Relaxed surfaces of Al4Ga2O9 (C2/m)

Miller indices refer to the conventional cell with roughly a = 11.9 Å, b = 8.8 Å, c = 5.7 Å, beta = 103.8°. A slab's termination, or an adsorbate's site, needn't be the most stable one. Unless it was free, the lattice is the bulk crystal's, which may come from another functional.

A (021) slab (24 Al, 12 Ga and 54 O atoms), relaxed in r2SCAN:
90
Lattice="8.4134 0 0 1.9234 10.0206 0 0 0 24.0015" pbc="T T F"
O 2.828 3.38 6.968
O 5.991 3.316 7.17
O 8.592 3.464 7.157
O 6.121 6.226 7.478
Al 1.704 4.568 7.566
Al 7.127 4.566 7.627
Ga 4.345 3.06 7.826
O 8.633 5.793 7.833
Al 8.351 1.997 8
O 2.99 5.912 7.976
Ga 7.482 7.383 8.088
O 6.283 8.96 8.089
Ga 4.548 6.927 8.196
O 8.863 8.706 8.178
O 3.588 8.606 8.312
O 1.476 1.356 8.638
Al 5.713 0.037 8.664
Al 4.788 9.974 8.69
O 4.293 1.283 8.797
O 7.077 1.237 8.893
Al 1.945 8.294 9.108
O 4.352 4.081 9.432
O 7.363 4.272 9.425
O 1.638 4.281 9.46
Al 3.149 5.432 9.795
Al 8.651 5.534 9.888
O 7.535 6.986 9.926
Ga 1.628 2.53 10.116
O 4.525 6.648 10.061
O 1.774 6.765 10.111
Ga 5.872 3.902 10.389
O 1.959 9.54 10.419
O 7.61 9.803 10.533
O 4.913 9.869 10.485
Al 7.271 0.931 10.796
Al 4.294 1.069 10.962
O 5.825 2.209 11.223
O 8.592 2.16 11.183
O 3.097 2.425 11.161
Al 7.475 8.115 11.238
Ga 3.455 9.36 11.464
O 3.164 5.286 11.696
O 8.827 5.282 11.713
O 6.01 5.061 11.799
Al 4.815 6.47 11.873
Al 1.73 6.544 12.129
O 8.948 7.952 12.203
O 3.381 7.728 12.306
O 6.131 7.732 12.289
Ga 3.09 3.654 12.537
O 1.524 0.569 12.84
O 4.443 0.833 12.819
O 7.21 0.784 12.778
Al 7.483 4.898 12.764
Al 8.74 1.924 13.039
Al 5.764 2.062 13.205
O 1.632 3.145 13.517
O 7.349 3.21 13.468
O 4.586 3.474 13.582
Ga 9.086 9.112 13.613
Ga 2.994 0.463 13.885
O 4.771 6.249 13.891
O 2.02 6.366 13.941
O 7.424 6.027 14.076
Al 6.307 7.48 14.113
Al 3.395 7.582 14.207
O 4.906 8.733 14.542
O 7.595 8.742 14.576
O 2.193 8.933 14.57
Al 4.6 4.72 14.893
O 5.958 1.756 15.109
O 0.328 1.71 15.205
Al 1.757 3.04 15.312
Al 7.322 2.956 15.337
O 3.146 1.638 15.363
O 2.957 4.408 15.69
O 6.095 4.308 15.823
Ga 1.997 6.087 15.805
O 8.676 4.054 15.913
Ga 7.476 5.631 15.913
Al 4.684 0.996 16.002
O 3.555 7.102 16.026
O 6.326 7.221 16.169
Ga 2.2 9.953 16.176
Al 4.841 8.445 16.435
Al 7.831 8.448 16.375
O 8.837 6.788 16.524
O 6.366 9.549 16.844
O 8.967 9.698 16.832
O 3.717 9.634 17.034

A (11-1) slab (24 Al, 12 Ga and 54 O atoms), relaxed in r2SCAN:
90
Lattice="7.4212 0 0 1.0592 8.3465 0 0 0 27.9434" pbc="T T F"
O 5.969 1.675 7.106
O 6.078 4.727 7.255
O 6.728 7.139 7.498
Ga 4.734 6.083 7.617
Ga 5.137 3.141 7.7
O 3.641 4.589 7.67
Al 6.166 0.334 8.142
Al 7.097 5.66 8.319
O 4.142 7.677 8.316
O 3.442 2.163 8.36
Al 2.063 0.977 8.687
Al 2.439 3.79 8.749
O 1.556 8.332 8.696
O 1.077 2.599 8.891
O 1.298 5.304 8.855
O 5.689 3.05 9.555
O 5.261 0.412 9.79
O 6.052 5.993 9.777
Ga 1.774 6.857 9.809
Al 4.924 7.504 10.055
Al 4.262 2.087 10.174
Al 7.307 2.879 10.19
O 2.793 0.795 10.396
O 3.123 3.56 10.409
O 3.434 6.457 10.453
O 7.436 1.377 11.134
O 8.087 6.967 11.333
O 7.689 4.167 11.366
Ga 3.477 4.958 11.488
Al 6.615 5.674 11.55
Al 6.005 0.329 11.633
Ga 1.671 1.137 11.854
O 4.87 1.82 11.921
O 5.623 7.403 11.859
O 5.165 4.653 12.105
O 2.844 7.902 12.76
O 2.36 5.196 12.942
O 2.06 2.488 12.983
Al 5.196 3.158 13.03
Al 0.903 3.944 13.128
Al 1.375 6.873 13.213
O 6.607 0.016 13.39
Ga 4.558 7.698 13.371
O 7.327 5.655 13.457
O 6.836 2.929 13.614
O 4.638 6.14 14.329
O 4.147 3.414 14.487
O 3.808 0.706 14.554
Ga 6.917 1.371 14.573
Al 2.678 2.196 14.731
Al 3.15 5.125 14.816
Al 6.278 5.911 14.914
O 1.693 3.873 15.002
O 1.993 6.581 14.96
O 1.209 1.167 15.184
O 6.309 4.416 15.839
O 6.604 7.249 16.022
O 5.852 1.666 16.084
Ga 2.382 7.932 16.09
Al 4.41 0.393 16.31
Al 4.859 3.396 16.394
Ga 0.576 4.112 16.455
O 3.387 2.102 16.61
O 3.785 4.902 16.577
O 4.038 7.692 16.809
O 0.619 2.612 17.491
O 0.93 5.509 17.535
O 1.26 8.274 17.547
Al 4.167 6.19 17.753
Al 7.213 6.982 17.77
Al 6.551 1.565 17.888
Ga 2.279 2.212 18.134
O 5.154 0.31 18.153
O 5.422 3.076 18.166
O 5.785 6.019 18.388
O 2.755 3.765 19.088
O 2.976 6.47 19.052
O 2.497 0.737 19.247
Al 1.614 5.279 19.194
Al 1.99 8.092 19.257
O 7.332 1.392 19.628
Al 4.377 3.409 19.624
O 8.032 6.906 19.584
Al 4.249 0.389 19.801
Ga 6.338 5.928 20.243
Ga 6.741 2.986 20.326
O 7.834 4.48 20.274
O 4.747 1.931 20.445
O 5.397 4.342 20.689
O 5.505 7.394 20.838

A (20-1) slab (24 Al, 12 Ga and 54 O atoms), relaxed in r2SCAN:
90
Lattice="8.4134 0 0 -3.7919 7.5104 0 0 0 26.6803" pbc="T T F"
O 0.394 4.935 7.04
O -1.216 2.413 7.118
O 1.92 7.508 7.118
Ga -1.137 4.146 7.538
Ga 0.408 6.656 7.538
Al 5.783 1.618 7.704
O 8.366 0.029 7.796
O 1.531 2.525 7.781
O 3.058 5.006 7.781
O 2.715 0.056 7.884
O 4.327 2.514 7.921
O 5.795 5.061 7.884
Al 0.039 1.724 8.408
Al 1.571 4.21 8.429
Al 3.1 6.699 8.408
Al 2.833 1.724 8.73
Al 4.36 4.205 8.73
Al -2.527 6.732 8.727
O 6.623 1.101 9.326
O -0.158 3.558 9.281
O 1.374 6.048 9.281
O 1.227 0.972 9.753
O 2.757 3.481 9.813
O 4.307 5.977 9.753
O 4.011 1.018 10.036
O 5.52 3.471 10.036
O -1.35 6.008 10.001
Al 5.494 1.796 10.533
Ga -1.329 4.265 10.534
Ga 0.216 6.774 10.534
Ga 1.17 1.019 11.576
Al 2.689 3.522 11.578
Ga 4.239 6.007 11.576
O 2.666 1.875 12.212
O 4.149 4.285 12.212
O -2.667 6.818 12.235
O 5.429 1.836 12.331
O -0.274 1.905 12.29
O 1.299 4.378 12.277
O 2.797 6.897 12.29
O -1.434 4.345 12.389
O 0.097 6.832 12.389
Al 6.842 0.967 13.293
Al -0.004 3.468 13.313
Al 1.524 5.952 13.313
Al 3.872 1.082 13.367
Al 5.401 3.566 13.367
Al -1.446 6.067 13.387
O 5.3 0.202 14.292
O 6.83 2.689 14.292
O -0.033 5.197 14.349
O 2.599 0.137 14.391
O 8.063 0.216 14.445
O 4.097 2.656 14.403
O 5.67 5.129 14.391
O 1.247 2.749 14.469
O 2.73 5.158 14.469
Ga 1.157 1.027 15.104
Al 2.707 3.512 15.102
Ga 4.226 6.015 15.104
Ga 5.18 0.26 16.146
Ga 6.725 2.769 16.146
Al -0.098 5.237 16.147
O -0.124 3.563 16.644
O 1.385 6.015 16.644
O 6.746 1.026 16.679
O 1.089 1.057 16.927
O 2.639 3.553 16.867
O 4.169 6.062 16.927
O 4.022 0.986 17.399
O 5.555 3.476 17.399
O -1.227 5.932 17.355
Al 7.923 0.302 17.954
Al 1.037 2.829 17.95
Al 2.564 5.31 17.95
Al 2.296 0.335 18.272
Al 3.825 2.823 18.251
Al 5.357 5.31 18.272
O -0.399 1.973 18.797
O 1.069 4.519 18.759
O 2.681 6.978 18.797
O 2.338 2.028 18.9
O 3.865 4.509 18.9
O -2.97 7.004 18.884
Al -0.387 5.415 18.976
Ga 4.988 0.377 19.142
Ga 6.533 2.888 19.142
O 5.002 2.099 19.641
O -1.802 4.621 19.562
O -0.316 7.036 19.562

A (13-1) slab (32 Al, 16 Ga and 72 O atoms), relaxed in r2SCAN:
120
Lattice="10.2036 0 0 4.6282 10.9618 0 0 0 24.0945" pbc="T T F"
O 1.739 3.015 7.006
O 6.395 6.534 7.002
O 11.081 10.59 7.102
O 4.64 2.781 7.244
O 13.946 10.612 7.309
O 9.134 7.023 7.406
Ga 5.826 1.222 7.608
Al 11.07 4.28 7.658
Al 2.949 2.048 7.848
Al 7.882 5.881 7.807
Ga 5.709 7.922 7.764
Al 12.482 9.771 7.808
O 2.064 0.42 7.94
O 7.066 4.208 7.95
O 11.859 7.992 7.979
O 9.428 4.476 8.11
Ga 0.241 0.46 8.43
Ga 5.276 4.153 8.385
Al 10.123 7.858 8.51
O 4.109 8.212 8.485
O 4.327 0.847 8.647
O 12.136 5.284 8.618
O 7.268 1.681 8.739
Al 8.354 3.113 8.693
Al 2.918 6.837 8.704
O 6.924 8.79 8.84
Al 7.919 10.316 8.852
O 4.449 5.676 9.145
O 9.859 2.098 9.227
O 9.421 9.308 9.344
O 2.774 2.586 9.598
O 12.612 9.893 9.649
O 7.72 6.202 9.674
O 5.33 3.095 9.981
O 10.303 6.752 9.987
O 5.06 10.422 10.064
Ga 7.336 0.536 10.201
Ga 2.116 4.182 10.164
Al 7.06 7.73 10.269
Al 3.92 9.017 10.319
Al 4.211 1.659 10.369
O 8.27 3.698 10.463
Al 9.182 5.39 10.463
O 13.132 7.296 10.499
O 7.793 10.921 10.622
O 5.662 0.519 11.028
O 10.637 4.178 10.976
Al 4.433 6.142 11.027
O 5.387 7.767 10.962
Al 9.749 2.479 11.086
Ga 6.529 3.728 11.173
Al 9.339 9.778 11.166
Al 1.513 0.049 11.309
Ga 11.431 7.378 11.274
O 8.581 1.096 11.442
O 3.286 4.771 11.42
O 8.169 8.343 11.472
O 5.865 5.293 11.84
O 0.944 1.603 11.923
O 10.8 8.936 11.925
O 4.031 2.025 12.17
O 13.888 9.358 12.171
O 8.966 5.668 12.254
O 6.662 2.619 12.622
O 11.546 6.191 12.675
O 6.251 9.865 12.653
Ga 3.401 3.583 12.82
Al 13.319 10.913 12.786
Al 5.493 1.184 12.928
Ga 8.303 7.234 12.922
Al 5.082 8.483 13.009
O 9.444 3.195 13.132
Al 10.399 4.82 13.068
O 4.195 6.784 13.118
O 9.17 10.443 13.066
O 7.039 0.041 13.473
O 1.7 3.666 13.595
Al 5.65 5.571 13.631
O 6.562 7.264 13.631
Al 10.62 9.303 13.725
Al 10.911 1.944 13.775
Al 7.772 3.232 13.826
Ga 12.716 6.78 13.931
Ga 7.495 10.426 13.894
O 9.772 0.539 14.031
O 4.529 4.21 14.107
O 9.501 7.867 14.114
O 2.22 1.068 14.445
O 7.112 4.76 14.421
O 12.058 8.375 14.496
O 5.41 1.653 14.75
O 10.383 5.285 14.95
O 4.972 8.864 14.868
Al 6.913 0.646 15.243
O 7.908 2.171 15.255
Al 11.914 4.125 15.391
Al 6.477 7.849 15.401
O 7.564 9.281 15.356
O 10.505 10.115 15.448
O 2.696 5.677 15.477
O 10.723 2.749 15.609
Al 4.709 3.104 15.584
Ga 9.556 6.808 15.709
Ga 14.591 10.502 15.665
O 5.404 6.486 15.984
O 2.973 2.969 16.115
O 7.766 6.754 16.145
Al 11.883 8.914 16.246
O 12.768 10.542 16.154
Al 2.35 1.19 16.286
Ga 9.122 3.04 16.33
Al 6.95 5.081 16.287
Al 3.762 6.682 16.437
Ga 9.006 9.74 16.486
O 5.697 3.939 16.688
O 0.886 0.35 16.786
O 10.192 8.181 16.85
O 3.751 0.372 16.993
O 8.437 4.428 17.093
O 13.093 7.947 17.089

A (001) slab (16 Al, 8 Ga and 36 O atoms), relaxed in r2SCAN:
60
Lattice="7.4212 0 0 -2.1819 7.0932 0 0 0 24.3004" pbc="T T F"
O 0.51 3.296 7.104
O 2.238 5.637 7.104
O 6.269 0.851 7.215
O 3.567 2.847 7.611
O 1.762 0.461 7.684
O 5.317 5.274 7.684
Al 5.037 1.761 7.962
Ga 1.756 2.348 7.964
Al -0.665 4.165 7.991
Ga 3.511 4.724 7.964
Al 1.063 6.504 7.991
Al -2.132 7.057 8.046
O 4.185 0.56 8.94
O 5.934 2.929 8.94
O 0.277 5.277 9.005
O 7.184 0.175 9.867
O 1.485 2.545 9.877
O 3.243 4.926 9.877
Ga 3.907 0.761 10.717
Ga 5.661 3.135 10.717
Al -0.02 5.496 10.7
O 2.222 0.126 10.906
O 3.962 2.555 10.911
O 5.772 4.932 10.906
Al 0.772 1.253 11.014
Al 2.488 3.644 11.004
Al 4.269 5.987 11.014
O -0.603 2.262 11.83
O 1.105 4.665 11.774
O 2.9 7.004 11.83
O 1.789 2.344 12.47
O 3.525 4.694 12.47
O -2.101 7.033 12.526
Al 6.119 0.962 13.297
Al 0.414 3.353 13.286
Al 2.157 5.711 13.286
O 4.646 2.05 13.389
O -1.036 4.479 13.394
O 0.654 6.766 13.394
Ga 2.946 1.47 13.584
Ga 4.7 3.845 13.584
Al -0.976 6.202 13.6
O -0.299 2.06 14.423
O 1.423 4.43 14.433
O 3.182 6.773 14.423
O -1.273 6.422 15.295
O 2.673 1.677 15.36
O 4.423 4.045 15.36
Al 1.851 0.44 16.309
Ga -0.57 2.257 16.336
Al 3.571 2.844 16.339
Al 1.137 4.642 16.254
Al 5.363 5.195 16.309
Ga 2.914 6.975 16.336
O -0.576 4.144 16.616
O 1.109 6.425 16.616
O 5.041 1.758 16.689
O 2.339 3.754 17.085
O 0.677 1.309 17.197
O 4.187 6.062 17.197

A (110) slab (16 Al, 8 Ga and 36 O atoms), relaxed in r2SCAN:
60
Lattice="5.6899 0 0 1.4643 7.2753 0 0 0 27.9471" pbc="T T F"
O 5.682 0.238 6.896
O 3.24 2.592 7.11
O 3.489 5.486 7.184
Ga 4.624 1.463 7.549
Al 2.49 6.634 7.968
O 5.681 3.064 8.064
Al 4.168 4.176 8.059
Ga 1.772 2.492 8.258
O 1.505 0.842 9.13
O 4.223 0.854 9.32
O 1.669 5.761 9.343
O 3.049 3.327 9.451
O 4.5 5.299 9.522
Al 5.789 6.425 9.837
Al 4.129 2.202 10.546
Al 2.891 4.9 10.513
Al 1.375 0.811 10.925
O 5.523 1.466 11.526
O 4.157 3.77 11.637
O 1.656 3.998 11.642
O 2.968 6.437 11.557
O 5.723 6.411 11.617
O 2.868 1.54 11.686
Ga 5.722 4.652 12.15
Al 4.371 0.549 12.77
Al 2.76 3.123 12.863
Ga 2.924 6.343 13.388
O 4.127 2.091 13.89
O 7.008 7.01 13.946
O 1.611 2.196 14.001
O 2.936 4.599 13.959
O 5.682 4.607 13.988
O 4.491 7.116 14.057
Ga 5.695 2.864 14.559
Al 5.858 6.083 15.084
Al 2.784 1.382 15.178
Ga 2.896 4.554 15.798
O 4.286 0.391 16.261
O 2.896 2.796 16.33
O 1.273 5.208 16.305
O 4.462 5.436 16.31
O 1.631 0.464 16.421
O 5.651 2.769 16.39
Al 5.779 1.12 17.022
Al 5.727 4.306 17.434
Al 4.49 7.004 17.401
Al 2.83 2.782 18.11
O 4.119 3.907 18.425
O 5.57 5.88 18.496
O 2.931 1.077 18.627
O 1.259 3.445 18.604
O 5.649 1.089 18.817
Ga 6.846 6.714 19.69
Al 4.451 5.03 19.888
O 2.937 6.142 19.883
Al 6.128 2.573 19.979
Ga 2.53 0.468 20.398
O 5.129 3.721 20.763
O 5.379 6.614 20.837
O 1.472 1.693 21.051

A (13-1) slab (32 Al, 16 Ga and 72 O atoms), relaxed in r2SCAN:
120
Lattice="10.2036 0 0 4.6282 10.9618 0 0 0 23.7796" pbc="T T F"
O 6.065 0.225 7.147
O 10.894 3.823 7.111
O 5.662 7.528 7.101
O 8.716 8.312 7.143
O 3.724 4.62 7.154
O 8.957 0.907 7.3
Al 4.64 6.108 7.435
Al 9.634 9.798 7.431
Al 9.847 2.428 7.49
Ga 2.418 3.286 7.814
Ga 7.377 6.97 7.835
Al 12.319 10.573 7.905
O 3.967 2.157 8.047
O 8.915 5.847 8.04
O 1.1 1.543 8.086
O 6.095 5.248 8.067
Ga 10.084 7.297 8.13
O 11.113 8.937 8.056
O 13.847 9.538 8.147
Ga 5.108 3.621 8.179
Al 4.742 10.955 8.249
O 11.502 6.142 8.487
O 6.157 9.868 8.503
O 6.571 2.532 8.586
Al 5.433 1.1 8.835
Al 10.325 4.738 8.812
Al 5.047 8.419 8.811
O 9.262 3.222 8.965
O 4.073 6.834 8.951
O 9.051 10.494 8.961
O 1.643 3.631 9.563
O 6.587 7.29 9.571
O 11.576 10.947 9.573
Al 7.705 3.156 9.8
Ga 12.641 6.775 9.795
Ga 7.379 10.441 9.752
O 9.954 0.576 9.926
Al 0.919 1.958 9.936
O 4.665 4.201 9.95
Al 5.812 5.616 9.928
O 9.626 7.9 9.886
Al 10.781 9.29 9.925
O 2.335 1.066 10.573
O 7.237 4.682 10.551
O 12.18 8.36 10.579
O 5.245 1.535 10.672
O 10.214 5.157 10.651
O 4.919 8.783 10.656
O 7.927 2.06 11.165
O 7.597 9.325 11.192
Al 4.588 3.054 11.287
O 2.7 5.696 11.256
Ga 9.527 6.723 11.29
Ga 14.478 10.352 11.31
Al 6.727 0.678 11.389
Al 11.684 4.323 11.415
Al 6.389 7.957 11.393
O 10.778 2.603 11.647
O 5.446 6.246 11.647
O 10.443 9.911 11.63
O 2.992 3.106 12.133
O 7.864 6.75 12.133
O 12.828 10.404 12.149
Al 2.05 1.396 12.387
Al 6.958 5.03 12.365
Al 11.915 8.675 12.39
Ga 9.115 2.63 12.49
O 5.738 3.657 12.523
Al 3.851 6.299 12.493
Ga 8.793 9.963 12.47
O 0.842 0.027 12.588
O 10.715 7.293 12.615
O 3.519 0.57 13.123
O 8.428 4.196 13.129
O 13.398 7.818 13.108
O 6.462 0.993 13.201
O 11.405 4.671 13.229
O 6.104 8.287 13.207
O 3.773 5.152 13.83
Al 7.52 7.395 13.844
Al 7.861 0.063 13.854
O 9.016 1.453 13.893
Al 2.627 3.737 13.851
O 8.688 8.777 13.854
Ga 6.001 2.578 13.985
Al 10.938 6.197 13.979
Ga 5.688 9.874 14.027
O 1.851 2.063 14.208
O 6.795 5.722 14.217
O 11.694 9.368 14.207
O 4.366 2.519 14.828
O 9.381 6.13 14.814
O 14.219 9.821 14.818
Al 13.209 8.253 14.945
Al 3.392 0.934 14.969
Al 8.317 4.615 14.967
O 12.071 6.82 15.193
O 7.141 3.211 15.292
O 6.91 10.447 15.277
Al 8.325 9.36 15.531
Ga 8.558 2.056 15.649
Ga 3.331 5.732 15.601
O 9.423 10.777 15.633
O 7.529 0.416 15.724
O 9.727 3.506 15.74
O 2.344 4.105 15.713
O 4.472 7.196 15.732
O 7.339 7.81 15.693
Ga 1.062 2.383 15.945
Al 10.951 9.742 15.875
Ga 6.021 6.067 15.966
Al 3.799 3.245 16.345
Al 8.796 6.925 16.289
Al 13.637 10.516 16.348
O 9.686 8.446 16.48
O 9.926 1.041 16.637
O 4.715 4.733 16.626
O 12.577 9.128 16.632
O 2.776 1.824 16.678
O 7.749 5.53 16.669
